Relaxed structures from a DFT study of these cases:
- an inhibitor layer of butanoic acid (bound by nPrCOOH → C4H7O* + O* + ½ H2) on bare W(110)
- a full inhibitor layer of butanoic acid (bound by nPrCOOH → C4H7O* + O* + ½ H2) on bare W(110)

They can include metastable forms and reference structures, such as a clean host or a free molecule. Learned potentials proposed many of the starting structures, and made any amorphous part.

A slab (C16H28O8W84), relaxed in r2SCAN+rVV10 with the first 42 atoms held:
136
Lattice="12.9382 0 0 -5.9863 11.47 0 0 0 27.5" pbc="T T F"
W 3.862 0.273 6
W 11.586 0.819 6
W 6.373 1.365 6
W 1.159 1.912 6
W 8.883 2.458 6
W 3.669 3.004 6
W -1.545 3.55 6
W 6.179 4.096 6
W 0.965 4.643 6
W 8.69 5.189 6
W 3.476 5.735 6
W -1.738 6.281 6
W 5.986 6.827 6
W 0.772 7.374 6
W 8.497 7.92 6
W 3.283 8.466 6
W -1.931 9.012 6
W 5.793 9.558 6
W 0.579 10.104 6
W -4.635 10.651 6
W 3.09 11.197 6
W 0 0 8.235
W 7.724 0.546 8.235
W 2.51 1.092 8.235
W 10.235 1.639 8.235
W 5.021 2.185 8.235
W -0.193 2.731 8.235
W 7.531 3.277 8.235
W 2.317 3.823 8.235
W 10.042 4.37 8.235
W 4.828 4.916 8.235
W -0.386 5.462 8.235
W 7.338 6.008 8.235
W 2.124 6.554 8.235
W -3.09 7.101 8.235
W 4.635 7.647 8.235
W -0.579 8.193 8.235
W 7.145 8.739 8.235
W 1.931 9.285 8.235
W -3.283 9.832 8.235
W 4.441 10.378 8.235
W -0.772 10.924 8.235
W 8.696 5.175 10.445
W 0.805 7.37 10.427
W 3.277 8.496 10.432
W 5.817 9.534 10.443
W 3.856 0.252 10.502
W 11.568 0.803 10.499
W 6.348 1.361 10.478
W 1.138 1.904 10.501
W 8.864 2.449 10.524
W 3.657 2.984 10.485
W -1.563 3.542 10.504
W 6.179 4.108 10.466
W 0.96 4.613 10.51
W 3.481 5.731 10.473
W -1.726 6.281 10.46
W 5.998 6.816 10.477
W 8.504 7.903 10.483
W -1.929 9.019 10.485
W 0.564 10.094 10.474
W -4.65 10.652 10.473
W 3.072 11.203 10.485
W 5.047 2.234 12.617
W 4.855 4.892 12.649
W 2.149 6.609 12.598
W -3.046 7.083 12.634
W 4.557 7.623 12.647
W -0.538 8.161 12.63
W 4.482 10.302 12.646
W 7.589 0.455 12.676
W 2.443 1.083 12.709
W -0.364 2.622 12.738
W 7.558 3.285 12.693
W 2.339 3.87 12.682
W 10.08 4.408 12.677
W -0.352 5.49 12.684
W 7.379 5.967 12.676
W 7.154 8.751 12.673
W 1.898 9.281 12.662
W -3.397 9.746 12.676
W 6.928 11.423 12.677
W 10.127 1.577 12.781
W -0.863 10.981 12.788
O 4.144 0.946 13.885
O 9.203 3.036 13.889
O -1.192 4.108 13.904
O 1.364 5.241 13.854
O 1.51 2.483 14.112
C 5.615 6.552 14.143
C -1.974 8.524 14.122
C 3.011 10.695 14.126
C 0.721 1.296 14.234
O 6.877 7.235 14.23
O 8.875 0.627 14.296
O -2.119 9.931 14.292
H -3.227 6.833 14.752
H 1.778 9.036 14.842
H 4.676 4.841 15.046
C -2.62 7.694 15.198
C 2.411 9.888 15.248
C 5.288 5.722 15.364
H 7.199 4.744 15.469
H -0.88 6.501 15.612
H 4.171 8.714 15.567
H -5.913 11.36 15.648
C 0.521 0.891 15.666
H -3.381 8.291 15.715
H 1.69 10.508 15.793
H 11.631 1.996 15.946
H 0.422 3.796 15.952
H 4.597 6.28 16.011
H 1.51 0.788 16.135
C 6.486 5.216 16.158
C -1.66 7.023 16.179
C 3.425 9.231 16.183
C -0.367 1.833 16.488
H 10.135 5.219 16.523
H 7.008 6.07 16.598
H 2.271 7.449 16.598
H 3.958 10.021 16.721
C 0.28 3.168 16.832
H 5.606 3.339 16.781
H -1.159 7.81 16.751
C -2.385 6.051 17.097
C 2.76 8.26 17.146
C 6.075 4.218 17.231
H 1.257 3.019 17.3
H -0.629 1.306 17.411
H -0.347 3.721 17.534
H -3.206 6.544 17.624
H 6.939 3.879 17.804
H -1.71 5.635 17.845
H 3.487 7.813 17.828
H 1.998 8.757 17.751
H 5.359 4.66 17.929
